Relaxed structures: CdS0.1875Te0.8125/Hg0.5Mg0.5S0.125Se0.125Te0.75 on CdTe(110)

Each layer is strained to the substrate's lattice, and an alloy is one quasirandom cell.

Bulk CdS0.1875Te0.8125, strained in its (110) plane (16 Cd, 3 S and 13 Te atoms), relaxed in r2SCAN+rVV10:
32
Lattice="9.232 0 0 0 13.056 0 0 0 8.8842" pbc="T T T"
Cd 4.619 12.997 1.14
S 2.242 4.91 1.183
Te 6.961 4.946 1.17
Cd 4.434 6.322 1.155
Cd 0.148 6.486 1.249
Te 2.254 11.449 1.169
Te 6.984 11.447 1.168
Cd 0.004 0.12 1.256
Cd 2.154 3.247 3.199
S 0.039 1.7 3.305
Te 4.593 1.729 3.311
Cd 7.095 3.107 3.312
S 0.025 8.121 3.286
Te 4.598 8.165 3.295
Cd 2.142 9.62 3.329
Cd 7.099 9.592 3.31
Cd 0.019 0.153 5.396
Cd 0.009 6.64 5.4
Te 2.252 4.91 5.508
Te 6.984 4.918 5.491
Cd 4.615 6.461 5.524
Te 6.983 11.444 5.493
Te 2.252 11.452 5.488
Cd 4.607 13.029 5.522
Te 0.032 1.698 7.791
Te 4.573 1.701 7.793
Cd 6.933 3.282 7.787
Te 0.024 8.128 7.806
Te 4.594 8.125 7.816
Cd 2.294 9.804 7.768
Cd 6.941 9.765 7.786
Cd 2.278 3.428 7.938

Bulk Hg0.5Mg0.5S0.125Se0.125Te0.75, strained in its (110) plane (8 Hg, 8 Mg, 2 S, 2 Se and 12 Te atoms), relaxed in r2SCAN+rVV10:
32
Lattice="9.232 0 0 0 13.056 0 0 0 8.7377" pbc="T T T"
Hg 9.184 13.017 1.072
Te 2.278 4.865 1.199
Se 6.983 4.864 1.2
Hg 4.689 6.411 1.198
Hg 9.21 6.509 1.181
Se 6.937 11.435 1.218
Te 2.327 11.49 1.187
Mg 4.792 12.945 1.155
Te 4.635 1.728 3.241
Mg 7.122 3.16 3.178
Mg 7.16 9.686 3.164
S 9.171 1.692 3.276
Mg 2.066 2.992 3.276
S 9.155 8.194 3.252
Te 4.671 8.255 3.324
Hg 2.117 9.605 3.319
Mg 9.175 0.169 5.234
Te 2.261 4.902 5.344
Te 6.956 11.495 5.326
Te 6.926 4.869 5.413
Mg 4.615 6.431 5.409
Hg 9.185 6.596 5.381
Te 2.227 11.542 5.429
Mg 4.617 13.047 5.406
Te 9.14 1.701 7.611
Hg 2.333 3.217 7.639
Te 4.653 8.137 7.649
Te 4.713 1.626 7.681
Te 9.19 8.235 7.686
Hg 2.337 9.784 7.672
Hg 6.897 9.929 7.676
Mg 6.919 3.426 7.807

A superlattice of the two layers (32 Cd, 16 Hg, 16 Mg, 10 S, 4 Se and 50 Te atoms), relaxed in r2SCAN:
128
Lattice="9.232 0 0 0 13.056 0 0 0 35.2438" pbc="T T T"
Te 6.959 4.941 1.113
Cd 9.231 0.134 1.246
S 2.238 4.905 1.188
Cd 4.418 6.316 1.153
Te 2.251 11.465 1.191
Te 6.977 11.453 1.17
Cd 4.613 13.012 1.16
Cd 0.156 6.471 1.253
Cd 2.146 3.257 3.192
S 0.031 1.705 3.306
Te 4.592 1.744 3.325
Cd 7.095 3.132 3.281
S 0.023 8.116 3.295
Te 4.595 8.164 3.287
Cd 2.138 9.621 3.339
Cd 7.1 9.585 3.3
Cd 0.007 0.152 5.391
Cd 0.003 6.639 5.413
Te 2.252 4.915 5.508
Te 6.98 4.914 5.493
Cd 4.616 6.467 5.518
Te 6.978 11.438 5.491
Te 2.249 11.457 5.498
Cd 4.608 13.032 5.52
Te 0.021 1.697 7.79
Te 4.576 1.689 7.806
Cd 6.924 3.29 7.799
Te 0.018 8.137 7.817
Te 4.593 8.125 7.818
Cd 2.296 9.806 7.777
Cd 6.933 9.775 7.795
Cd 2.281 3.412 7.919
S 2.238 4.908 10.04
Cd 4.43 6.325 10.038
Cd 4.615 12.997 10.044
Cd 9.224 0.116 10.132
Te 6.955 4.936 10.087
Cd 0.14 6.481 10.129
Te 2.247 11.445 10.07
Te 6.975 11.434 10.08
Cd 2.137 3.258 12.052
S 0.029 1.698 12.189
Te 4.575 1.734 12.213
Cd 7.084 3.112 12.244
S 0.022 8.094 12.193
Te 4.579 8.151 12.193
Cd 2.123 9.621 12.232
Cd 7.092 9.554 12.207
Cd 9.221 0.121 14.252
Cd 9.208 6.642 14.334
Te 2.238 4.908 14.363
Cd 4.612 6.462 14.432
Te 2.238 11.433 14.41
Te 6.97 11.42 14.378
Cd 4.606 13.003 14.387
Te 6.967 4.897 14.458
Te 9.162 1.676 16.644
Cd 2.321 3.202 16.628
Te 4.654 1.577 16.724
Te 4.653 8.148 16.715
Te 9.17 8.211 16.695
Cd 2.306 9.752 16.694
Cd 6.875 3.375 16.829
Cd 6.899 9.927 16.782
Te 2.275 4.851 18.925
Te 2.338 11.469 18.928
Hg 9.202 13.003 18.853
Se 6.98 4.864 19.023
Hg 4.694 6.391 18.999
Hg 9.194 6.499 18.952
Se 6.939 11.435 18.997
Mg 4.786 12.929 18.955
Te 4.646 1.726 21.013
S 9.192 1.692 21.041
Mg 2.075 3.007 21.024
Mg 7.145 3.14 20.973
S 9.15 8.196 21.018
Mg 7.168 9.7 20.951
Te 4.678 8.269 21.097
Hg 2.111 9.61 21.087
Mg 9.195 0.182 23.001
Te 2.283 4.9 23.106
Te 6.977 11.508 23.097
Te 6.911 4.873 23.174
Mg 4.616 6.466 23.185
Hg 9.193 6.573 23.155
Te 2.238 11.552 23.185
Mg 4.631 13.04 23.17
Te 4.709 1.613 25.445
Te 9.144 1.712 25.366
Hg 2.342 3.229 25.417
Te 4.654 8.138 25.429
Te 9.203 8.233 25.444
Hg 2.344 9.799 25.432
Hg 6.9 9.917 25.441
Mg 6.905 3.406 25.544
Hg 9.197 13.031 27.57
Se 6.992 4.847 27.663
Te 2.285 4.855 27.732
Hg 4.701 6.397 27.723
Hg 9.214 6.506 27.68
Te 2.335 11.499 27.682
Se 6.941 11.456 27.698
Mg 4.792 12.949 27.669
Mg 7.157 3.156 29.638
Mg 7.175 9.735 29.648
Te 4.662 1.724 29.749
S 9.147 8.214 29.741
S 9.193 1.697 29.785
Mg 2.088 2.985 29.819
Te 4.692 8.287 29.807
Hg 2.115 9.61 29.819
Mg 9.196 0.196 31.754
Te 6.912 4.889 31.826
Te 6.982 11.5 31.833
Te 2.291 4.934 31.86
Mg 4.623 6.494 31.904
Hg 9.185 6.588 31.866
Te 2.244 11.574 31.898
Mg 4.638 13.049 31.92
Te 9.218 1.714 34.137
Mg 6.94 3.31 34.118
Hg 2.322 9.832 34.12
Hg 6.935 9.793 34.115
Te 4.629 1.703 34.156
Hg 2.296 3.388 34.234
Te 4.595 8.12 34.163
Te 0.032 8.163 34.198
